Relaxed structures from a DFT study of AlH(CH3) adsorbed on Al/Rh-terminated RhAl(110)

They can include metastable forms and reference structures, such as a clean host or a free molecule. Learned potentials proposed many of the starting structures, and made any amorphous part.

A slab (Al33CH4Rh32), relaxed in rev-vdW-DF2 with the first 32 atoms held:
70
Lattice="10.3569 0 0 -3.4523 9.7646 0 0 0 25" pbc="T T F"
Rh 0.863 1.221 6
Al 3.452 1.221 6
Rh 6.042 1.221 6
Al 8.631 1.221 6
Al 0 3.662 6
Rh 2.589 3.662 6
Al 5.178 3.662 6
Rh 7.768 3.662 6
Rh -0.863 6.103 6
Al 1.726 6.103 6
Rh 4.315 6.103 6
Al 6.905 6.103 6
Al -1.726 8.544 6
Rh 0.863 8.544 6
Al 3.452 8.544 6
Rh 6.042 8.544 6
Al 0 0 8.114
Rh 2.589 0 8.114
Al 5.178 0 8.114
Rh 7.768 0 8.114
Rh -0.863 2.441 8.114
Al 1.726 2.441 8.114
Rh 4.315 2.441 8.114
Al 6.905 2.441 8.114
Al -1.726 4.882 8.114
Rh 0.863 4.882 8.114
Al 3.452 4.882 8.114
Rh 6.042 4.882 8.114
Rh -2.589 7.324 8.114
Al 0 7.324 8.114
Rh 2.589 7.324 8.114
Al 5.179 7.324 8.114
Rh 0.873 1.225 10.21
Rh 6.046 1.222 10.179
Al 8.631 1.217 10.239
Al -0.005 3.665 10.242
Rh 2.588 3.651 10.21
Al 5.18 3.667 10.238
Rh 7.756 3.668 10.181
Rh -0.873 6.111 10.181
Al 1.73 6.103 10.239
Rh 4.319 6.097 10.188
Al -1.731 8.54 10.237
Rh 0.864 8.539 10.179
Al 3.457 8.541 10.245
Rh 6.048 8.542 10.188
Al 3.456 1.218 10.261
Al 6.901 6.105 10.254
Rh 9.452 2.45 12.23
Rh 0.841 4.919 12.23
Rh 2.601 7.311 12.247
Rh 4.33 9.758 12.247
Rh 4.327 2.41 12.284
Rh 6.03 4.866 12.258
Rh -2.578 7.34 12.258
Rh -0.83 9.763 12.283
Al 8.615 4.893 12.402
Al 5.183 7.32 12.428
Al 1.757 9.743 12.41
Al 0.029 0.017 12.457
Al 6.879 2.42 12.472
Al 3.446 4.849 12.457
Al 0.011 7.354 12.471
Al 1.645 2.498 12.557
Al 3.209 1.391 14.329
H 1.749 2.424 14.318
C 3.671 1.05 16.198
H 4.594 0.456 16.273
H 2.865 0.494 16.703
H 3.826 1.993 16.744

A slab (Al33CH4Rh32), relaxed in rev-vdW-DF2 with the first 32 atoms held:
70
Lattice="10.3569 0 0 -3.4523 9.7646 0 0 0 25" pbc="T T F"
Rh 0.863 1.221 6
Al 3.452 1.221 6
Rh 6.042 1.221 6
Al 8.631 1.221 6
Al 0 3.662 6
Rh 2.589 3.662 6
Al 5.178 3.662 6
Rh 7.768 3.662 6
Rh -0.863 6.103 6
Al 1.726 6.103 6
Rh 4.315 6.103 6
Al 6.905 6.103 6
Al -1.726 8.544 6
Rh 0.863 8.544 6
Al 3.452 8.544 6
Rh 6.042 8.544 6
Al 0 0 8.114
Rh 2.589 0 8.114
Al 5.178 0 8.114
Rh 7.768 0 8.114
Rh -0.863 2.441 8.114
Al 1.726 2.441 8.114
Rh 4.315 2.441 8.114
Al 6.905 2.441 8.114
Al -1.726 4.882 8.114
Rh 0.863 4.882 8.114
Al 3.452 4.882 8.114
Rh 6.042 4.882 8.114
Rh -2.589 7.324 8.114
Al 0 7.324 8.114
Rh 2.589 7.324 8.114
Al 5.179 7.324 8.114
Rh 0.876 1.218 10.188
Al 3.461 1.232 10.245
Rh 6.038 1.223 10.186
Al 8.627 1.222 10.243
Al -0.001 3.663 10.243
Rh 2.593 3.659 10.186
Rh 7.761 3.667 10.183
Rh -0.899 6.127 10.211
Al 1.729 6.099 10.243
Rh 4.323 6.098 10.183
Al 3.453 8.544 10.243
Rh 6.076 8.518 10.211
Rh 0.856 8.556 10.189
Al 5.174 3.656 10.26
Al 6.892 6.086 10.252
Al -1.72 8.552 10.261
Rh 9.482 2.458 12.245
Rh 0.865 4.865 12.243
Rh 2.609 7.318 12.245
Rh 4.299 9.761 12.243
Rh 4.298 2.417 12.268
Rh 6.04 4.88 12.262
Rh -0.884 9.735 12.323
Al 10.305 0.057 12.368
Al 6.899 2.428 12.435
Al -1.711 4.868 12.435
Al 3.441 4.872 12.435
Al 0.071 7.294 12.369
Al 5.16 7.333 12.435
Rh 7.751 7.3 12.437
Al 1.716 2.424 12.483
Al 1.714 9.749 12.483
H 7.524 6.989 14.035
Al -1.657 8.637 14.324
C -1.646 8.661 16.274
H -1.309 7.69 16.669
H -2.662 8.842 16.66
H -0.987 9.446 16.671

A slab (Al33CH4Rh32), relaxed in rev-vdW-DF2 with the first 32 atoms held:
70
Lattice="10.3569 0 0 -3.4523 9.7646 0 0 0 25" pbc="T T F"
Rh 0.863 1.221 6
Al 3.452 1.221 6
Rh 6.042 1.221 6
Al 8.631 1.221 6
Al 0 3.662 6
Rh 2.589 3.662 6
Al 5.178 3.662 6
Rh 7.768 3.662 6
Rh -0.863 6.103 6
Al 1.726 6.103 6
Rh 4.315 6.103 6
Al 6.905 6.103 6
Al -1.726 8.544 6
Rh 0.863 8.544 6
Al 3.452 8.544 6
Rh 6.042 8.544 6
Al 0 0 8.114
Rh 2.589 0 8.114
Al 5.178 0 8.114
Rh 7.768 0 8.114
Rh -0.863 2.441 8.114
Al 1.726 2.441 8.114
Rh 4.315 2.441 8.114
Al 6.905 2.441 8.114
Al -1.726 4.882 8.114
Rh 0.863 4.882 8.114
Al 3.452 4.882 8.114
Rh 6.042 4.882 8.114
Rh -2.589 7.324 8.114
Al 0 7.324 8.114
Rh 2.589 7.324 8.114
Al 5.179 7.324 8.114
Rh 0.86 1.226 10.188
Al 3.449 1.22 10.239
Rh 6.051 1.212 10.181
Al -0.002 3.656 10.237
Rh 2.591 3.672 10.21
Al 5.184 3.658 10.242
Rh 7.779 3.655 10.181
Rh -0.868 6.102 10.179
Rh 4.306 6.098 10.21
Al 6.904 6.106 10.239
Al -1.73 8.547 10.245
Rh 0.862 8.549 10.179
Al 3.457 8.548 10.237
Rh 6.035 8.546 10.188
Al 8.634 1.218 10.254
Al 1.723 6.105 10.261
Rh 2.578 0.012 12.247
Rh 4.338 2.404 12.23
Rh 6.084 4.873 12.23
Rh 7.753 7.33 12.247
Rh -0.852 2.458 12.258
Rh 0.852 4.913 12.284
Rh 2.556 7.324 12.284
Rh 4.304 9.748 12.258
Al 10.352 0.003 12.428
Al 6.92 2.43 12.402
Al -0.031 7.345 12.411
Al 1.733 2.475 12.457
Al -1.7 4.903 12.472
Al 5.149 7.306 12.457
Al 1.715 9.734 12.472
Al 3.534 4.825 12.556
H 3.431 4.899 14.317
Al 1.97 5.931 14.329
C 1.502 6.258 16.2
H 0.599 6.881 16.276
H 1.308 5.31 16.725
H 2.32 6.776 16.724

A slab (Al33CH4Rh32), relaxed in rev-vdW-DF2 with the first 32 atoms held:
70
Lattice="10.3569 0 0 -3.4523 9.7646 0 0 0 25" pbc="T T F"
Rh 0.863 1.221 6
Al 3.452 1.221 6
Rh 6.042 1.221 6
Al 8.631 1.221 6
Al 0 3.662 6
Rh 2.589 3.662 6
Al 5.178 3.662 6
Rh 7.768 3.662 6
Rh -0.863 6.103 6
Al 1.726 6.103 6
Rh 4.315 6.103 6
Al 6.905 6.103 6
Al -1.726 8.544 6
Rh 0.863 8.544 6
Al 3.452 8.544 6
Rh 6.042 8.544 6
Al 0 0 8.114
Rh 2.589 0 8.114
Al 5.178 0 8.114
Rh 7.768 0 8.114
Rh -0.863 2.441 8.114
Al 1.726 2.441 8.114
Rh 4.315 2.441 8.114
Al 6.905 2.441 8.114
Al -1.726 4.882 8.114
Rh 0.863 4.882 8.114
Al 3.452 4.882 8.114
Rh 6.042 4.882 8.114
Rh -2.589 7.324 8.114
Al 0 7.324 8.114
Rh 2.589 7.324 8.114
Al 5.179 7.324 8.114
Rh 0.856 1.226 10.183
Al 3.451 1.221 10.243
Rh 6.045 1.217 10.186
Rh 2.554 3.686 10.211
Al 5.181 3.658 10.243
Rh 7.775 3.657 10.183
Rh -0.828 6.077 10.211
Rh 4.308 6.115 10.189
Al 6.905 6.102 10.243
Al -1.73 8.545 10.243
Rh 0.877 8.541 10.189
Rh 6.037 8.546 10.186
Al 3.46 8.556 10.246
Al 8.627 1.214 10.26
Al -0.012 3.645 10.252
Al 1.732 6.111 10.262
Rh 2.577 0.017 12.245
Rh 4.318 2.424 12.243
Rh 6.062 4.877 12.245
Rh 7.75 7.32 12.243
Rh 9.492 2.438 12.263
Rh 2.568 7.293 12.325
Rh 4.298 9.74 12.268
Al 1.742 2.427 12.435
Al 6.894 2.431 12.435
Rh 0.846 4.859 12.436
Al 3.524 4.853 12.368
Al 8.613 4.893 12.436
Al -0.052 7.381 12.37
Al 6.898 9.751 12.435
Al 5.166 7.308 12.483
Al 1.715 9.747 12.483
H 0.632 4.532 14.033
Al 1.792 6.195 14.325
C 1.81 6.203 16.275
H 2.279 5.282 16.656
H 0.783 6.24 16.672
H 2.367 7.062 16.674

A slab (Al33CH4Rh32), relaxed in rev-vdW-DF2 with the first 32 atoms held:
70
Lattice="10.3569 0 0 -3.4523 9.7646 0 0 0 25" pbc="T T F"
Rh 0.863 1.221 6
Al 3.452 1.221 6
Rh 6.042 1.221 6
Al 8.631 1.221 6
Al 0 3.662 6
Rh 2.589 3.662 6
Al 5.178 3.662 6
Rh 7.768 3.662 6
Rh -0.863 6.103 6
Al 1.726 6.103 6
Rh 4.315 6.103 6
Al 6.905 6.103 6
Al -1.726 8.544 6
Rh 0.863 8.544 6
Al 3.452 8.544 6
Rh 6.042 8.544 6
Al 0 0 8.114
Rh 2.589 0 8.114
Al 5.178 0 8.114
Rh 7.768 0 8.114
Rh -0.863 2.441 8.114
Al 1.726 2.441 8.114
Rh 4.315 2.441 8.114
Al 6.905 2.441 8.114
Al -1.726 4.882 8.114
Rh 0.863 4.882 8.114
Al 3.452 4.882 8.114
Rh 6.042 4.882 8.114
Rh -2.589 7.324 8.114
Al 0 7.324 8.114
Rh 2.589 7.324 8.114
Al 5.179 7.324 8.114
Rh 0.87 1.209 10.189
Rh 6.007 1.247 10.21
Al 8.63 1.221 10.243
Rh 2.625 3.637 10.212
Al -0.003 3.665 10.243
Rh 7.76 3.667 10.183
Rh -0.867 6.106 10.186
Al 1.727 6.102 10.243
Rh 4.322 6.098 10.183
Al -1.735 8.532 10.245
Rh 0.849 8.547 10.189
Al 3.456 8.543 10.243
Rh 6.046 8.542 10.186
Al 3.447 1.213 10.261
Al 5.19 3.679 10.253
Al 6.908 6.108 10.26
Rh 7.784 0.003 12.243
Rh 9.474 2.446 12.245
Rh 0.859 4.901 12.243
Rh 2.6 7.308 12.245
Rh 2.61 0.029 12.324
Rh 6.043 4.885 12.263
Rh -2.572 7.348 12.267
Al 6.921 2.431 12.434
Al 1.655 2.472 12.37
Rh 4.326 2.467 12.437
Al -1.717 4.892 12.435
Al 3.437 4.899 12.437
Al 5.184 7.336 12.435
Al 1.777 9.709 12.368
Al 0.012 0.016 12.484
Al 0.009 7.341 12.484
H 4.591 2.741 14.037
Al 3.385 1.125 14.326
C 3.35 1.117 16.276
H 2.656 1.89 16.644
H 3.016 0.147 16.673
H 4.346 1.341 16.69
